Relaxed structures: Pm-3m BaSnO3(110) on Fm-3m ZrO2(110)

3 cells of BaSnO3(110) on 4 of ZrO2(110), with [1-11] along [1-10]; the film is strained by +0.6% and +0.6% in the plane and −0.3% along its normal. The learned potential PET-MAD placed the film on the substrate, for up to three pairs of terminations. DFT then relaxed up to 6 Å on each side of the interface, with the rest of the substrate held and the rest of the film rigid, and the same atoms of each slab alone.

The interface (21 Ba, 151 O, 21 Sn and 44 Zr atoms), relaxed in r2SCAN+rVV10:
237
Lattice="7.1852 0 0 0 10.1614 0 0 0 53.76" pbc="T T F"
O 1.797 1.227 7.118
O 5.389 1.227 7.118
O 1.796 3.863 7.118
O 5.388 3.863 7.118
O 1.797 6.308 7.118
O 5.389 6.308 7.118
O 1.796 8.944 7.118
O 5.388 8.944 7.118
Zr 0.001 5.079 7.381
Zr 3.593 5.079 7.381
Zr 0.001 10.16 7.381
Zr 3.593 10.16 7.381
Zr 1.798 2.539 8.772
Zr 5.391 2.539 8.772
Zr 1.798 7.62 8.772
Zr 5.391 7.62 8.772
O 0.001 1.272 8.955
O 3.593 1.272 8.955
O 0.002 3.796 8.954
O 3.594 3.796 8.954
O 0.001 6.353 8.955
O 3.593 6.353 8.955
O 0.002 8.877 8.954
O 3.594 8.877 8.954
O 1.797 1.271 10.748
O 5.39 1.271 10.748
O 1.797 3.819 10.748
O 5.389 3.819 10.748
O 1.797 6.352 10.748
O 5.39 6.352 10.748
O 1.797 8.9 10.748
O 5.389 8.9 10.748
Zr 0 0 10.822
Zr 3.592 0 10.822
Zr 0 5.081 10.822
Zr 3.592 5.081 10.822
O 0 1.27 12.537
O 3.593 1.27 12.537
Zr 1.796 2.54 12.537
Zr 5.389 2.54 12.537
O 0 3.811 12.537
O 3.593 3.811 12.537
O 0 6.351 12.537
O 3.593 6.351 12.537
Zr 1.796 7.621 12.537
Zr 5.389 7.621 12.537
O 0 8.891 12.537
O 3.593 8.891 12.537
Zr 0 0 14.333
Zr 3.593 0 14.333
O 1.796 1.27 14.333
O 5.389 1.27 14.333
O 1.796 3.811 14.333
O 5.389 3.811 14.333
Zr 0 5.081 14.333
Zr 3.593 5.081 14.333
O 1.796 6.351 14.333
O 5.389 6.351 14.333
O 1.796 8.891 14.333
O 5.389 8.891 14.333
O 0 1.27 16.13
O 3.593 1.27 16.13
Zr 1.796 2.54 16.13
Zr 5.389 2.54 16.13
O 0 3.811 16.13
O 3.593 3.811 16.13
O 0 6.351 16.13
O 3.593 6.351 16.13
Zr 1.796 7.621 16.13
Zr 5.389 7.621 16.13
O 0 8.891 16.13
O 3.593 8.891 16.13
Zr 0 0 17.926
Zr 3.593 0 17.926
O 1.796 1.27 17.926
O 5.389 1.27 17.926
O 1.796 3.811 17.926
O 5.389 3.811 17.926
Zr 0 5.081 17.926
Zr 3.593 5.081 17.926
O 1.796 6.351 17.926
O 5.389 6.351 17.926
O 1.796 8.891 17.926
O 5.389 8.891 17.926
O 0 1.27 19.722
O 3.593 1.27 19.722
Zr 1.796 2.54 19.722
Zr 5.389 2.54 19.722
O 0 3.811 19.722
O 3.593 3.811 19.722
O 0 6.351 19.722
O 3.593 6.351 19.722
Zr 1.796 7.621 19.722
Zr 5.389 7.621 19.722
O 0 8.891 19.722
O 3.593 8.891 19.722
O 5.339 4.051 21.309
O 1.778 6.437 21.38
Zr 3.674 0.044 21.482
Zr 7.161 0.082 21.497
O 5.441 1.437 21.538
Zr 3.557 5.03 21.538
Zr 7.111 5.049 21.466
O 1.907 8.992 21.495
O 5.425 9.037 21.508
O 1.719 3.885 21.601
O 5.336 6.488 21.598
O 1.817 1.357 21.654
Zr 1.89 7.58 23.105
O 6.848 3.557 23.244
O 0.164 8.804 23.167
O 3.61 3.369 23.332
Zr 5.623 7.646 23.311
Zr 1.609 2.577 23.445
O 3.009 5.896 23.41
O 0.209 6.259 23.36
O 3.718 8.463 23.371
O 4.005 0.71 23.472
O 7.068 1.116 23.549
Zr 5.244 2.262 23.859
O 5.207 6.09 24.51
O 1.559 4.146 24.741
Zr 6.822 4.933 24.868
Zr 0.38 9.907 25.006
O 2.006 1.078 25.063
O 5.682 8.821 25.086
Zr 3.482 4.929 25.168
O 1.892 8.533 25.198
Zr 3.792 9.662 25.154
O 5.205 3.722 25.405
O 5.031 1.19 25.894
O 3.762 6.444 26.555
O 7.072 5.446 26.777
O 2.666 3.885 26.929
O 0.112 10.127 26.982
O 4.011 9.361 27.312
Sn 5.893 1.111 27.835
Ba 2.236 1.304 27.856
O 7.063 2.762 27.984
Sn 3.218 7.66 28.04
Ba 6.798 7.77 27.957
Sn 1.118 4.503 28.059
Ba 4.816 4.415 28.159
O 1.798 6.375 28.492
O 4.516 1.859 29.198
O 4.609 7.049 29.418
O 2.177 8.889 29.363
O 6.703 0.194 29.551
O 2.127 3.6 29.595
O 6.93 5.16 29.584
O 2.153 1.063 30.932
Sn 3.356 2.734 30.925
Ba 6.978 2.73 30.919
O 4.551 4.417 30.946
Sn 5.767 6.129 30.937
O 6.962 7.814 30.906
Sn 0.933 9.532 30.863
Ba 4.517 9.533 30.924
Ba 2.122 6.109 31.033
O 6.947 0.198 32.374
O 4.552 1.891 32.374
O 2.157 3.585 32.374
O 6.947 5.278 32.374
O 4.552 6.972 32.374
O 2.157 8.665 32.374
Ba 2.157 1.044 33.828
Sn 5.75 1.044 33.828
O 6.947 2.738 33.828
Sn 0.959 4.431 33.828
Ba 4.552 4.431 33.828
O 2.157 6.125 33.828
Sn 3.354 7.819 33.828
Ba 6.947 7.819 33.828
O 4.552 9.512 33.828
O 6.947 0.198 35.282
O 4.552 1.891 35.282
O 2.157 3.585 35.282
O 6.947 5.278 35.282
O 4.552 6.972 35.282
O 2.157 8.665 35.282
O 2.157 1.044 36.736
Sn 3.354 2.738 36.736
Ba 6.947 2.738 36.736
O 4.552 4.431 36.736
Ba 2.157 6.125 36.736
Sn 5.75 6.125 36.736
O 6.947 7.819 36.736
Sn 0.959 9.512 36.736
Ba 4.552 9.512 36.736
O 6.947 0.198 38.191
O 4.552 1.891 38.191
O 2.157 3.585 38.191
O 6.947 5.278 38.191
O 4.552 6.972 38.191
O 2.157 8.665 38.191
Ba 2.157 1.044 39.645
Sn 5.75 1.044 39.645
O 6.947 2.738 39.645
Sn 0.959 4.431 39.645
Ba 4.552 4.431 39.645
O 2.157 6.125 39.645
Sn 3.354 7.819 39.645
Ba 6.947 7.819 39.645
O 4.552 9.512 39.645
O 6.947 0.198 41.099
O 4.552 1.891 41.099
O 2.157 3.585 41.099
O 6.947 5.278 41.099
O 4.552 6.972 41.099
O 2.157 8.665 41.099
Ba 6.923 2.753 42.515
Ba 2.133 6.141 42.515
Ba 4.528 9.528 42.515
O 2.172 1.033 42.567
Sn 3.348 2.742 42.562
O 4.567 4.42 42.567
Sn 5.743 6.129 42.562
O 6.962 7.808 42.567
Sn 0.953 9.516 42.562
O 6.828 0.281 43.815
O 2.038 3.668 43.815
O 4.433 7.055 43.815
O 4.42 1.982 44.2
O 6.815 5.37 44.2
O 2.025 8.757 44.2
Sn 5.797 1.013 45.382
Sn 1.007 4.4 45.382
Sn 3.402 7.787 45.382
O 6.716 2.902 45.462
O 1.926 6.289 45.462
O 4.321 9.676 45.462
Ba 2.031 1.133 45.624
Ba 4.426 4.52 45.624
Ba 6.821 7.907 45.624
O 7.017 0.143 46.629
O 2.227 3.53 46.629
O 4.622 6.918 46.629

The strained slab of Pm-3m BaSnO3(110) alone (21 Ba, 63 O and 21 Sn atoms), relaxed in r2SCAN+rVV10:
105
Lattice="7.1852 0 0 0 10.1614 0 0 0 33.6" pbc="T T F"
O 7.025 0.157 6.911
O 2.235 3.543 6.911
O 4.63 6.931 6.911
Ba 2.05 1.133 7.905
Ba 4.446 4.52 7.904
Ba 6.841 7.908 7.904
O 6.743 2.895 8.09
O 1.953 6.282 8.09
O 4.348 9.67 8.091
Sn 5.811 1.014 8.157
Sn 1.021 4.401 8.157
Sn 3.416 7.789 8.157
O 4.444 1.981 9.348
O 6.839 5.368 9.348
O 2.048 8.755 9.348
O 6.846 0.282 9.722
O 2.056 3.669 9.722
O 4.451 7.056 9.722
O 2.182 1.04 10.977
Sn 3.363 2.745 10.971
Ba 6.935 2.76 11.015
O 4.576 4.428 10.977
Ba 2.145 6.147 11.015
Sn 5.758 6.133 10.971
O 6.971 7.815 10.977
Sn 0.968 9.52 10.971
Ba 4.54 9.534 11.015
O 6.958 0.204 12.437
O 4.563 1.897 12.437
O 2.167 3.591 12.437
O 6.958 5.284 12.437
O 4.563 6.978 12.437
O 2.167 8.671 12.437
Ba 2.167 1.05 13.891
Sn 5.76 1.05 13.891
O 6.958 2.744 13.891
Sn 0.97 4.438 13.891
Ba 4.563 4.438 13.891
O 2.167 6.131 13.891
Sn 3.365 7.825 13.891
Ba 6.958 7.825 13.891
O 4.563 9.518 13.891
O 6.958 0.204 15.345
O 4.563 1.897 15.345
O 2.167 3.591 15.345
O 6.958 5.284 15.345
O 4.563 6.978 15.345
O 2.167 8.671 15.345
O 2.167 1.05 16.8
Sn 3.365 2.744 16.8
Ba 6.958 2.744 16.8
O 4.563 4.438 16.8
Ba 2.167 6.131 16.8
Sn 5.76 6.131 16.8
O 6.958 7.825 16.8
Sn 0.97 9.518 16.8
Ba 4.563 9.518 16.8
O 6.958 0.204 18.254
O 4.563 1.897 18.254
O 2.167 3.591 18.254
O 6.958 5.284 18.254
O 4.563 6.978 18.254
O 2.167 8.671 18.254
Ba 2.167 1.05 19.708
Sn 5.76 1.05 19.708
O 6.958 2.744 19.708
Sn 0.97 4.438 19.708
Ba 4.563 4.438 19.708
O 2.167 6.131 19.708
Sn 3.365 7.825 19.708
Ba 6.958 7.825 19.708
O 4.563 9.518 19.708
O 6.958 0.204 21.162
O 4.563 1.897 21.162
O 2.167 3.591 21.162
O 6.958 5.284 21.162
O 4.563 6.978 21.162
O 2.167 8.671 21.162
O 2.182 1.039 22.63
Sn 3.359 2.748 22.625
Ba 6.934 2.76 22.578
O 4.577 4.426 22.63
Ba 2.144 6.147 22.578
Sn 5.754 6.135 22.625
O 6.973 7.814 22.63
Sn 0.964 9.523 22.625
Ba 4.539 9.534 22.578
O 6.839 0.287 23.878
O 2.049 3.674 23.878
O 4.444 7.061 23.878
O 4.431 1.988 24.263
O 6.826 5.376 24.263
O 2.036 8.763 24.263
Sn 5.808 1.019 25.445
Sn 1.018 4.406 25.445
Sn 3.413 7.793 25.445
O 6.727 2.908 25.525
O 1.937 6.295 25.525
O 4.332 9.682 25.525
Ba 2.042 1.139 25.687
Ba 4.437 4.526 25.687
Ba 6.832 7.913 25.687
O 7.028 0.149 26.692
O 2.238 3.537 26.692
O 4.633 6.924 26.692
